Relaxed structures: MoN on Ge(110)

The contact is strained to fit the semiconductor's face, in one or more orientations, and the learned potential PET-MAD chose the terminations. DFT then relaxed each cell, with the semiconductor's middle held.

A periodic cell with two interfaces (Ge131Mo80N84), relaxed in r2SCAN:
295
Lattice="-8.0266 5.6757 0 -4.0133 -11.3513 0 -0.1391 7.1228 42.0764" pbc="T T T"
Ge -6.02 -8.514 0
Ge -8.027 -7.095 0
Ge -4.013 -7.095 0
Ge -10.033 -2.838 0
Ge -6.02 -2.838 0
Ge -2.007 -2.838 0
Ge -8.027 -1.419 0
Ge -4.013 -1.419 0
Ge -6.02 2.838 0
Ge -8.027 4.257 0
Ge -8.027 -5.676 2.007
Ge -4.013 -5.676 2.007
Ge -10.033 -4.257 2.007
Ge -6.02 -4.257 2.007
Ge -2.007 -4.257 2.007
Ge -8.027 0 2.007
Ge -4.013 0 2.007
Ge -6.02 1.419 2.007
Ge -2.007 1.419 2.007
Ge -8.027 5.676 2.007
Ge -6.02 -8.514 4.013
Ge -8.027 -7.095 4.013
Ge -4.013 -7.095 4.013
Ge -10.033 -2.838 4.013
Ge -6.02 -2.838 4.013
Ge -2.007 -2.838 4.013
Ge -8.027 -1.419 4.013
Ge -4.013 -1.419 4.013
Ge -6.02 2.838 4.013
Ge -8.027 4.257 4.013
Ge -8.027 -5.676 6.02
Ge -4.013 -5.676 6.02
Ge -10.033 -4.257 6.02
Ge -6.02 -4.257 6.02
Ge -2.007 -4.257 6.02
Ge -8.027 0 6.02
Ge -4.013 0 6.02
Ge -6.02 1.419 6.02
Ge -2.007 1.419 6.02
Ge -8.027 5.676 6.02
Ge -6.051 -8.467 7.993
Ge -4.036 -7.09 8.014
Ge -1.963 -2.858 8.013
Ge -10.053 -2.826 8.018
Ge -6.031 -2.82 7.994
Ge -3.988 -1.468 7.996
Ge -7.997 4.258 8.033
Ge -8.039 -7.027 8.099
Ge -8.033 -1.428 8.056
Ge -5.999 2.82 8.057
Ge -3.938 -0.001 9.948
Ge -10.041 1.308 9.942
Ge -4.062 -5.679 10.015
Ge -6.007 -4.185 10.014
Ge -6.003 1.306 10.037
Ge -1.991 1.471 9.968
Ge -8.062 5.707 10.011
Ge -10.097 -4.164 10.066
Ge -8.019 -0.093 10.145
Ge -8.083 -5.558 10.158
Ge -6.08 2.941 11.78
Ge -5.575 -2.7 11.94
Ge -1.926 -3.139 11.99
Ge -2.032 2.779 12.012
Ge -8.116 4.24 11.954
Ge -4.021 4.165 11.968
Ge -4.205 -6.932 12.095
Ge -3.505 -1.14 12.088
Ge -10.253 -2.851 12.151
Ge -8.11 -1.371 12.384
Mo -4.011 -3.155 13.855
N -8.46 -0.226 13.977
N -6.184 5.429 14.136
Mo -5.327 3.515 14.248
N -1.132 0.53 14.363
N -4.159 1.702 14.436
N -3.15 -4.865 14.488
Mo -10.71 -3.977 14.482
Mo -6.643 -2.464 14.461
Mo -8.954 1.729 14.502
N -7.105 2.579 14.477
Mo -8.057 4.546 14.532
Mo -4.906 -6.184 14.586
N -2.21 -2.271 14.64
Mo -10.257 -1.089 14.641
Mo -3.155 -0.297 14.619
Mo -2.219 2.192 14.591
N -4.014 -8.097 14.664
N -5.884 -4.199 14.653
N -9.026 -2.958 14.677
N -4.969 -1.469 14.693
N -2.832 4.187 14.679
Mo -8.271 -0.209 16.186
Mo -6.208 5.422 16.269
N -6.119 0.587 16.388
Mo -7.333 2.186 16.429
Mo -3.371 -5.25 16.476
N -8.042 -5.143 16.502
N -7.344 -2.139 16.526
Mo -1.301 0.354 16.473
Mo -4.225 1.675 16.509
N -5.308 3.529 16.475
Mo -4.231 -7.759 16.65
Mo -9.285 -3.53 16.557
Mo -2.213 -2.03 16.562
Mo -6.159 -4.027 16.738
Mo -5.367 -1.4 16.728
N -10.172 -1.27 16.722
N -9.334 1.566 16.651
N -2.096 2.337 16.715
Mo -3.266 4.201 16.661
N -8.079 4.359 16.727
N -7.295 7.191 16.747
N -5.298 -5.961 16.92
N -4.076 -3.102 16.875
N -3.277 -0.271 16.885
Mo -5.835 0.717 18.485
Mo -4.995 3.322 18.521
Mo -7.901 -4.844 18.565
Mo -7.073 -2.336 18.571
N -7.979 -0.332 18.556
N -7.115 2.408 18.625
N -5.929 5.333 18.627
N -9.19 -3.188 18.697
Mo -1.941 2.755 18.692
N -3.145 -5.118 18.771
N -9.937 3.454 18.801
N -5.972 -4.09 18.946
N -11.99 -2.251 18.866
N -5.167 -1.317 18.92
Mo -9.885 -1.144 18.925
N -1.134 0.561 18.86
Mo -9.097 1.439 18.876
N -3.19 4.432 18.948
Mo -7.851 4.468 18.898
Mo -7.125 7.083 18.924
Mo -5.1 -6.109 19.035
Mo -3.872 -3.067 19.009
Mo -3.072 -0.404 19.04
N -3.98 1.54 19.003
Mo -8.246 -0.154 20.673
Mo -7.52 2.526 20.68
Mo -6.287 5.482 20.708
Mo -3.552 -5.017 20.838
Mo -9.601 -3.118 20.75
N -7.443 -2.177 20.752
Mo -2.298 -2.074 20.846
N -6.22 0.765 20.757
N -5.423 3.489 20.77
N -4.265 6.482 20.819
N -2.29 2.71 20.899
N -10.25 -1.065 21.003
Mo -1.548 0.65 21.03
N -9.414 1.602 20.99
Mo -0.304 3.615 20.967
N -8.244 4.549 20.99
N -7.452 7.259 21.035
N -5.44 -5.923 21.134
N -4.247 -3.006 21.137
Mo -5.554 -1.26 21.14
N -3.467 -0.315 21.134
Mo -4.286 1.72 21.112
Mo -3.583 4.466 21.121
Mo -6.311 -3.951 21.15
Mo -7.184 -2.343 22.897
N -8.02 -0.297 22.859
Mo -5.932 0.714 22.86
N -7.227 2.452 22.906
Mo -5.174 3.357 22.902
N -6.045 5.373 22.914
Mo -3.952 6.387 22.918
N -9.255 -3.193 22.976
Mo -1.901 2.599 22.98
N -11.263 0.591 23.085
N -10.048 3.44 23.052
N -7.976 9.178 23.088
N -6.047 -4.1 23.24
N -5.243 -1.327 23.213
Mo -9.932 -1.135 23.182
Mo -9.147 1.429 23.204
N -4.018 1.582 23.216
N -3.199 4.354 23.174
Mo -7.946 4.487 23.227
N -9.257 6.221 23.156
Mo -5.139 -6.111 23.34
Mo -3.151 -0.471 23.294
Mo -7.148 7.145 23.265
Mo -3.948 -3.057 23.361
N -7.449 -2.25 24.994
Mo -8.293 -0.259 25.031
N -6.304 0.779 25.065
Mo -7.628 2.55 25.056
N -2.247 2.68 25.113
N -5.497 3.503 25.058
Mo -6.448 5.538 25.109
N -4.284 6.372 25.125
Mo -3.581 -4.993 25.232
Mo -2.39 -2.016 25.214
N -10.278 -1.147 25.214
N -9.555 1.597 25.229
Mo -5.557 8.108 25.212
N -5.597 -5.935 25.328
N -3.541 -0.216 25.28
Mo -0.358 3.67 25.28
N -8.384 4.553 25.253
N -7.562 7.342 25.253
N -4.331 -2.993 25.382
Mo -4.387 1.738 25.446
Mo -5.632 -1.306 25.505
Mo -1.586 0.665 25.51
Mo -3.585 4.275 25.475
Mo -6.345 -3.984 25.581
N -8.079 -0.423 27.111
Mo -6.173 0.694 27.142
N -7.399 2.483 27.19
N -6.459 5.324 27.198
Mo -10.46 -1.597 27.292
N -11.009 0.489 27.274
Mo -8.981 1.266 27.343
Mo -5.505 3.452 27.286
N -10.147 3.975 27.342
Mo -4.113 6.524 27.34
N -9.115 -3.07 27.375
N -5.234 -1.172 27.443
Mo -3.534 0.045 27.401
Mo -7.079 -2.316 27.492
Mo -2.098 3.152 27.498
N -3.649 4.498 27.493
Mo -8.433 5.231 27.494
N -8.236 9.254 27.485
N -1.63 1.095 27.569
N -4.397 1.793 27.629
Mo -4.92 -5.593 27.654
N -6.145 -4.089 27.715
Ge -10.05 2.89 28.882
Ge -6.379 -1.461 29.913
Ge -10.205 -1.253 29.941
Ge -8.253 0.304 29.882
Ge -5.977 4.132 29.904
Ge -2.196 4.267 29.932
Ge -4.149 5.811 29.943
Ge -4.205 -0.127 30.013
Ge -8.049 5.521 30.013
Ge -4.172 -5.509 30.104
Ge -10.201 4.4 30.701
Ge -8.126 7.104 31.938
Ge -6.134 8.585 31.924
Ge -6.268 -2.726 32.044
Ge -4.161 1.421 31.952
Ge -2.114 2.836 31.959
Ge -6.122 2.873 32.009
Ge -4.171 7.113 32.01
Ge -4.271 -4.158 32.112
Ge -8.128 1.442 32.06
Ge -10.168 2.734 32.393
Ge -4.152 0.06 34.025
Ge -2.166 4.246 34.009
Ge -6.151 4.275 34.03
Ge -8.13 5.73 34.018
Ge -4.158 5.706 34.031
Ge -6.177 9.948 34
Ge -6.159 -1.37 34.068
Ge -8.164 0.014 34.052
Ge -0.176 5.681 34.057
Ge -10.166 4.351 34.172
Ge -4.152 -4.229 36.056
Ge -6.159 -2.81 36.056
Ge -8.166 1.447 36.056
Ge -4.152 1.447 36.056
Ge -10.172 2.866 36.056
Ge -6.159 2.866 36.056
Ge -2.146 2.866 36.056
Ge -8.166 7.123 36.056
Ge -4.152 7.123 36.056
Ge -6.159 8.542 36.056
Ge -6.159 -1.391 38.063
Ge -8.166 0.028 38.063
Ge -4.152 0.028 38.063
Ge -10.172 4.285 38.063
Ge -6.159 4.285 38.063
Ge -2.146 4.285 38.063
Ge -8.166 5.704 38.063
Ge -4.152 5.704 38.063
Ge -6.159 9.961 38.063
Ge -8.166 11.38 38.063
Ge -4.152 -4.229 40.07
Ge -6.159 -2.81 40.07
Ge -8.166 1.447 40.07
Ge -4.152 1.447 40.07
Ge -10.172 2.866 40.07
Ge -6.159 2.866 40.07
Ge -2.146 2.866 40.07
Ge -8.166 7.123 40.07
Ge -4.152 7.123 40.07
Ge -6.159 8.542 40.07

A periodic cell with two interfaces (Ge105Mo52N54), relaxed in r2SCAN:
211
Lattice="4.0133 5.6757 0 -12.0399 5.6757 0 -0.4571 -3.5578 39.3574" pbc="T T T"
Ge -6.02 2.838 0
Ge -2.007 2.838 0
Ge 2.007 2.838 0
Ge -8.027 4.257 0
Ge -4.013 4.257 0
Ge 0 4.257 0
Ge -6.02 8.514 0
Ge -8.027 9.932 0
Ge 0 0 2.007
Ge -2.007 1.419 2.007
Ge -8.027 5.676 2.007
Ge -4.013 5.676 2.007
Ge 0 5.676 2.007
Ge -10.033 7.095 2.007
Ge -6.02 7.095 2.007
Ge -2.007 7.095 2.007
Ge -6.02 2.838 4.013
Ge -2.007 2.838 4.013
Ge 2.007 2.838 4.013
Ge -8.027 4.257 4.013
Ge -4.013 4.257 4.013
Ge 0 4.257 4.013
Ge -6.02 8.514 4.013
Ge -8.027 9.932 4.013
Ge 0 0 6.02
Ge -2.007 1.419 6.02
Ge -8.027 5.676 6.02
Ge -4.013 5.676 6.02
Ge 0 5.676 6.02
Ge -10.033 7.095 6.02
Ge -6.02 7.095 6.02
Ge -2.007 7.095 6.02
Ge -1.986 2.915 7.941
Ge 1.975 2.831 8.013
Ge -8.024 4.228 8.033
Ge -4.015 4.226 7.964
Ge 0.009 4.307 8.03
Ge -6.048 8.517 8.023
Ge -6.017 2.799 8.09
Ge -8.065 9.923 8.059
Ge -1.994 1.499 9.881
Ge -3.954 5.73 9.86
Ge -10.047 6.984 9.93
Ge -6.024 7.032 9.968
Ge -0.096 -0.025 10.101
Ge -8.039 5.569 10.08
Ge 0.055 5.699 10.067
Ge -1.971 7.19 10.246
Ge -4.277 4.704 12.013
Ge 1.905 2.316 12.12
Ge -2.165 2.357 12.152
Ge 0.526 4.449 12.171
Ge -5.567 7.933 12.196
Ge -8.31 4.495 12.329
Ge -0.849 -0.732 12.427
Ge -6.185 2.996 12.445
Ge -7.826 8.422 13.088
Mo -2.783 0.612 13.939
Mo -3.547 3.242 13.983
Mo -9.564 6.301 14.141
Mo -4.36 6.276 14.101
N 1.018 1.725 14.896
N -10.274 4.611 14.891
N -4.213 1.652 15.026
N -4.864 4.575 15.034
N -5.644 7.444 15.057
N 0.503 4.655 15.18
N -2.858 6.652 15.305
N -1.542 0.995 15.438
N -2.266 3.916 15.393
N -8.241 6.717 15.537
Mo -7.196 8.629 15.64
Mo -5.931 2.817 15.666
Mo -0.477 2.88 15.707
Mo 0.201 -0.025 15.815
Mo -1.125 5.64 15.833
Mo -6.547 5.676 15.796
N -7.682 3.868 16.016
N 3.034 3.754 16.068
Mo 2.141 1.903 16.588
Mo -2.87 2.217 16.597
Mo -9.235 5.129 16.648
Mo -4.388 7.734 16.577
Mo -3.549 5.093 16.67
Mo 1.754 5.125 16.768
N -4.727 3.072 17.375
N 0.6 3.153 17.486
N -5.457 5.927 17.514
N 1.106 0.285 17.646
N -10.059 3.149 17.566
N -0.154 5.89 17.601
Mo -6.5 4.053 17.922
Mo -7.287 7.103 17.944
Mo -5.911 1.438 17.979
Mo -11.915 4.04 18.008
Mo -0.658 1.477 18.054
Mo -1.243 4.086 18.077
N -7.695 2.328 18.647
N -9.055 8.001 18.647
N -1.677 -0.463 18.749
N -2.479 2.336 18.652
N -8.357 5.167 18.692
N -3.101 5.151 18.708
Mo 1.368 3.147 19.607
Mo -9.208 3.373 19.645
Mo -3.927 3.356 19.726
Mo -9.9 6.329 19.701
Mo -4.585 6.45 19.705
Mo -3.23 0.74 19.755
N -5.772 4.415 19.917
N -6.556 7.227 19.906
N -5.194 1.535 20
N 0.13 1.55 20.048
N -11.11 4.402 19.954
N -0.398 4.413 19.978
Mo -6.888 2.719 20.708
Mo -1.565 2.744 20.722
Mo -7.598 5.303 20.682
Mo -2.251 5.318 20.695
Mo -8.229 8.358 20.657
Mo -0.86 -0.373 20.751
N 1.938 3.641 21.494
N -9.13 6.514 21.632
N -3.773 6.531 21.603
N -2.404 0.872 21.655
N -3.216 3.645 21.658
N -8.565 3.678 21.651
N 0.266 0.141 22.418
N -7.082 8.559 22.382
N -6.502 5.76 22.522
Mo 1.328 1.906 22.644
N -5.854 2.957 22.593
N -0.579 3.021 22.6
N -1.2 5.777 22.563
Mo -5.284 7.578 22.625
Mo -3.95 1.919 22.735
Mo -4.651 4.788 22.746
Mo 0.656 4.812 22.717
Mo -9.975 4.731 22.79
Mo -0.615 -1.632 23.195
Mo -7.509 7.072 23.845
Mo -0.768 1.384 23.89
Mo -6.096 1.393 23.988
Mo -6.796 4.214 23.963
Mo -1.553 4.231 23.992
N -1.946 -0.472 24.169
N 2.58 2.221 24.197
N -8.062 2.318 24.201
N -3.365 5.285 24.232
N -8.657 5.114 24.276
N -2.698 2.253 24.356
N -11.131 4.449 24.474
Mo -3.646 0.348 25.014
Mo -4.262 3.485 25.013
Mo 0.95 3.451 24.971
Mo -5.167 6.288 25.01
Mo -10.327 6.166 25.132
Mo -9.713 3.231 25.16
N -5.114 1.641 25.72
N 0.054 1.695 25.7
N -6.93 7.235 25.715
N -0.696 4.425 25.79
N -5.936 4.453 25.783
Ge -2.37 4.372 26.892
Ge -8.359 6.597 26.946
Ge -1.702 -1.327 27.05
Ge -8.222 1.9 27.163
Ge -7.23 4.336 27.192
Ge -11.039 4.372 27.191
Ge -0.453 0.807 27.271
Ge -5.914 1.09 27.339
Ge -2.439 3.397 29.181
Ge -4.589 2.081 29.266
Ge -0.338 2.145 29.34
Ge 1.702 3.548 29.295
Ge -8.418 7.68 29.297
Ge -8.521 2.289 29.529
Ge -10.559 3.585 29.474
Ge -6.47 3.651 29.479
Ge -2.471 4.872 31.248
Ge -2.458 -0.721 31.309
Ge -4.501 0.672 31.294
Ge -0.464 0.722 31.342
Ge -10.525 5.008 31.414
Ge -6.462 5.041 31.435
Ge -8.49 6.361 31.356
Ge -4.439 6.364 31.359
Ge -8.484 2.118 33.337
Ge -4.47 2.118 33.337
Ge -0.457 2.118 33.337
Ge -10.49 3.537 33.337
Ge -6.477 3.537 33.337
Ge -2.464 3.537 33.337
Ge 1.549 3.537 33.337
Ge -8.484 7.794 33.337
Ge -2.464 -0.72 35.344
Ge -8.484 0.699 35.344
Ge -4.47 0.699 35.344
Ge -0.457 0.699 35.344
Ge -10.49 4.956 35.344
Ge -6.477 4.956 35.344
Ge -2.464 4.956 35.344
Ge -8.484 6.375 35.344
Ge -2.464 -2.139 37.351
Ge -8.484 2.118 37.351
Ge -4.47 2.118 37.351
Ge -0.457 2.118 37.351
Ge -10.49 3.537 37.351
Ge -6.477 3.537 37.351
Ge -2.464 3.537 37.351
Ge -8.484 7.794 37.351
